Relaxed structures: Im-3m Ta(110) on I-42d AgAlSe2(101)

10 cells of Ta(110) on 2 of AgAlSe2(101), with [3-31] along [11-1]; the film is strained by +1.7% and −4.9% in the plane and +1.6% along its normal. The learned potential PET-MAD placed the film on the substrate, for up to three pairs of terminations. DFT then relaxed up to 6 Å on each side of the interface, with the rest of the substrate held and the rest of the film rigid, and the same atoms of each slab alone.

The interface (Ag16Al16Se32Ta50), relaxed in r2SCAN+rVV10:
114
Lattice="-2.9881 6.2045 0 -8.9642 -6.2045 0 0 0 44.8" pbc="T T F"
Se -10.371 0.529 6.974
Se -4.395 0.528 6.974
Se -7.307 -1.838 7.797
Se -4.319 4.367 7.797
Al -6.349 -3.951 8.082
Al -3.361 2.254 8.082
Al -5.948 -0.061 8.634
Al -2.96 6.144 8.634
Se -7.326 1.885 9.221
Se -1.349 1.885 9.221
Ag -8.791 -2.226 9.926
Ag -5.803 3.979 9.926
Se -10.685 -0.514 10.653
Se -4.709 -0.514 10.653
Ag -8.952 1.404 11.24
Ag -2.976 1.404 11.24
Se -7.47 -2.797 12.143
Se -4.482 3.408 12.143
Al -5.976 -0.991 12.607
Al -2.988 5.214 12.607
Se -7.252 0.92 13.262
Se -1.276 0.92 13.262
Al -8.964 -3.373 13.916
Al -5.976 2.831 13.916
Se -10.458 -1.567 14.38
Se -4.482 -1.567 14.38
Ag -8.964 0.448 15.226
Ag -2.988 0.448 15.226
Se -7.688 -3.845 15.88
Se -4.7 2.359 15.88
Ag -5.976 -1.934 16.535
Ag -2.988 4.27 16.535
Se -7.47 0.081 17.381
Se -1.494 0.082 17.381
Al -8.964 -4.317 17.845
Al -5.976 1.887 17.845
Se -10.24 -2.406 18.499
Se -4.264 -2.406 18.499
Al -8.964 -0.495 19.154
Al -2.988 -0.495 19.154
Se -7.47 -4.894 19.618
Se -4.482 1.311 19.618
Ag -5.976 -2.878 20.463
Ag -2.988 3.326 20.463
Se -7.688 -0.967 21.118
Se -1.712 -0.967 21.118
Ag -8.917 -5.319 21.761
Ag -5.787 0.807 21.879
Se -7.371 2.847 22.588
Se -1.52 2.831 22.611
Al -9.001 -1.549 22.997
Al -2.953 -1.475 23.102
Se -10.285 0.342 23.754
Se -4.27 0.351 23.994
Al -5.926 -3.972 24.309
Al -2.99 2.342 24.448
Se -7.285 -2.028 24.565
Se -4.35 4.28 24.823
Ag -11.438 0.018 26.183
Ag -5.733 -0.578 26.301
Ag -3.474 -2.275 26.394
Ag -9.121 -1.552 26.372
Se -8.028 1.441 26.469
Se -1.63 2.095 26.514
Ta -8.675 -3.563 28.492
Ta -5.456 -2.925 28.481
Ta -10.895 -1.765 28.547
Ta -0.982 0.147 28.539
Ta -9.691 0.721 28.46
Ta -6.25 1.449 28.494
Ta -7.489 -1.069 28.589
Ta -3.179 1.95 28.594
Ta -4.227 -0.473 28.657
Ta -5.082 3.897 28.741
Ta -9.189 -1.404 30.846
Ta -7.982 1.078 30.826
Ta -7.082 -3.271 30.851
Ta -3.825 -2.638 30.904
Ta -5.907 -0.781 30.901
Ta -2.589 -0.156 30.936
Ta -11.27 0.456 30.855
Ta -1.392 2.309 30.864
Ta -3.47 4.173 30.949
Ta -4.715 1.698 30.951
Ta -8.731 -3.574 33.267
Ta -5.444 -2.953 33.267
Ta -10.823 -1.712 33.267
Ta -7.536 -1.092 33.267
Ta -4.249 -0.471 33.267
Ta -0.962 0.149 33.267
Ta -9.628 0.77 33.267
Ta -6.341 1.39 33.267
Ta -3.054 2.01 33.267
Ta -5.146 3.872 33.267
Ta -7.088 -3.263 35.657
Ta -9.18 -1.401 35.657
Ta -5.893 -0.781 35.657
Ta -2.606 -0.161 35.657
Ta -11.272 0.46 35.657
Ta -7.985 1.08 35.657
Ta -4.698 1.701 35.657
Ta -1.411 2.321 35.657
Ta -6.79 3.562 35.657
Ta -3.503 4.183 35.657
Ta -8.735 -3.575 37.896
Ta -5.448 -2.955 37.896
Ta -10.826 -1.714 37.896
Ta -7.539 -1.094 37.896
Ta -4.253 -0.473 37.896
Ta -0.966 0.147 37.896
Ta -9.631 0.768 37.896
Ta -6.344 1.388 37.896
Ta -3.057 2.009 37.896
Ta -5.149 3.87 37.896

The strained slab of Im-3m Ta(110) alone (Ta50), relaxed in r2SCAN+rVV10:
50
Lattice="-2.9881 6.2045 0 -8.9642 -6.2045 0 0 0 22.4" pbc="T T F"
Ta -8.726 -3.571 6.542
Ta -5.439 -2.951 6.542
Ta -10.818 -1.71 6.542
Ta -7.531 -1.089 6.542
Ta -4.244 -0.469 6.542
Ta -0.957 0.152 6.542
Ta -9.623 0.772 6.542
Ta -6.336 1.393 6.542
Ta -3.049 2.013 6.542
Ta -5.141 3.874 6.542
Ta -7.083 -3.261 8.825
Ta -9.175 -1.399 8.825
Ta -5.888 -0.779 8.825
Ta -2.601 -0.159 8.825
Ta -11.266 0.462 8.825
Ta -7.979 1.082 8.825
Ta -4.692 1.703 8.825
Ta -1.406 2.323 8.825
Ta -6.784 3.564 8.825
Ta -3.497 4.185 8.825
Ta -8.726 -3.571 11.201
Ta -5.439 -2.951 11.201
Ta -10.818 -1.71 11.201
Ta -7.531 -1.089 11.201
Ta -4.244 -0.469 11.201
Ta -0.957 0.152 11.201
Ta -9.623 0.772 11.201
Ta -6.336 1.393 11.201
Ta -3.049 2.013 11.201
Ta -5.141 3.874 11.201
Ta -7.083 -3.26 13.591
Ta -9.175 -1.399 13.591
Ta -5.888 -0.778 13.591
Ta -2.601 -0.158 13.591
Ta -11.267 0.463 13.591
Ta -7.98 1.083 13.591
Ta -4.693 1.703 13.591
Ta -1.406 2.324 13.591
Ta -6.785 3.565 13.591
Ta -3.498 4.185 13.591
Ta -8.73 -3.573 15.83
Ta -5.443 -2.952 15.83
Ta -10.821 -1.712 15.83
Ta -7.534 -1.091 15.83
Ta -4.248 -0.471 15.83
Ta -0.961 0.15 15.83
Ta -9.626 0.77 15.83
Ta -6.339 1.391 15.83
Ta -3.052 2.011 15.83
Ta -5.144 3.873 15.83

The interface (Ag16Al16Se32Ta50), relaxed in r2SCAN+rVV10:
114
Lattice="-2.9881 6.2045 0 -8.9642 -6.2045 0 0 0 44.8" pbc="T T F"
Se -5.096 -3.287 7.048
Se -2.108 2.917 7.048
Ag -9.205 -4.767 7.644
Ag -6.217 1.438 7.644
Ag -9.298 -2.007 8.421
Ag -3.322 -2.007 8.421
Se -10.321 0.427 8.909
Se -4.345 0.427 8.909
Al -5.895 -3.825 9.192
Al -2.907 2.38 9.192
Se -7.228 -1.959 9.971
Se -4.24 4.245 9.971
Al -5.976 -0.018 10.616
Al -2.987 6.187 10.616
Se -7.478 1.778 11.071
Se -1.502 1.778 11.071
Ag -8.964 -2.43 11.916
Ag -5.976 3.775 11.916
Se -10.676 -0.519 12.571
Se -4.7 -0.519 12.571
Ag -8.964 1.392 13.226
Ag -2.988 1.392 13.226
Se -7.47 -2.797 14.071
Se -4.482 3.408 14.071
Al -5.976 -0.991 14.535
Al -2.988 5.214 14.535
Se -7.252 0.92 15.19
Se -1.276 0.92 15.19
Al -8.964 -3.373 15.844
Al -5.976 2.831 15.844
Se -10.458 -1.567 16.308
Se -4.482 -1.567 16.308
Ag -8.964 0.448 17.154
Ag -2.988 0.448 17.154
Se -7.688 -3.845 17.808
Se -4.7 2.359 17.808
Ag -5.976 -1.934 18.463
Ag -2.988 4.27 18.463
Se -7.47 0.081 19.309
Se -1.494 0.082 19.309
Al -8.964 -4.317 19.772
Al -5.976 1.887 19.772
Se -10.24 -2.406 20.427
Se -4.264 -2.406 20.427
Al -8.964 -0.495 21.082
Al -2.988 -0.495 21.082
Se -7.47 -4.894 21.546
Se -4.482 1.311 21.546
Ag -6.242 -2.498 22.21
Ag -3.135 3.47 22.26
Se -1.569 -0.685 23.032
Se -8.107 -1.039 23.21
Ag -5.972 0.365 23.5
Ag -7.981 -3.993 24.019
Se -7.36 2.755 23.979
Se -1.611 2.664 24.372
Al -2.972 -1.674 24.616
Se -4.416 -0.087 25.829
Se -9.663 0.793 26.182
Al -2.295 1.26 26.2
Al -7.916 2.574 26.255
Al -10.358 -2.275 26.364
Se -7.337 -1.792 26.483
Se -4.795 3.427 26.481
Ta -7.663 0.458 28.236
Ta -5.444 -1.363 28.259
Ta -2.238 -0.736 28.276
Ta -10.929 -0.14 28.297
Ta -4.33 1.115 28.309
Ta -6.741 -3.834 28.381
Ta -6.465 2.902 28.44
Ta -3.102 3.571 28.428
Ta -8.837 -2.038 28.546
Ta -1.038 1.716 28.482
Ta -7.146 -1.683 30.749
Ta -3.88 -1.084 30.677
Ta -9.249 0.167 30.695
Ta -5.973 0.786 30.685
Ta -2.705 1.383 30.732
Ta -8.079 2.64 30.739
Ta -4.774 3.263 30.749
Ta -3.595 5.75 30.712
Ta -8.35 -4.18 30.784
Ta -10.477 -2.313 30.796
Ta -6.72 -3.879 33.108
Ta -8.812 -2.018 33.108
Ta -5.525 -1.397 33.108
Ta -2.238 -0.777 33.108
Ta -10.903 -0.156 33.108
Ta -7.616 0.464 33.108
Ta -4.329 1.085 33.108
Ta -1.043 1.705 33.108
Ta -6.421 2.946 33.108
Ta -3.134 3.566 33.108
Ta -8.364 -4.189 35.497
Ta -10.456 -2.327 35.497
Ta -7.169 -1.707 35.497
Ta -3.882 -1.086 35.497
Ta -9.26 0.155 35.497
Ta -5.973 0.775 35.497
Ta -2.687 1.395 35.497
Ta -8.065 2.636 35.497
Ta -4.778 3.257 35.497
Ta -3.583 5.739 35.497
Ta -6.723 -3.881 37.736
Ta -8.815 -2.019 37.736
Ta -5.528 -1.399 37.736
Ta -2.241 -0.779 37.736
Ta -10.906 -0.158 37.736
Ta -7.62 0.462 37.736
Ta -4.333 1.083 37.736
Ta -1.046 1.703 37.736
Ta -6.424 2.944 37.736
Ta -3.138 3.565 37.736
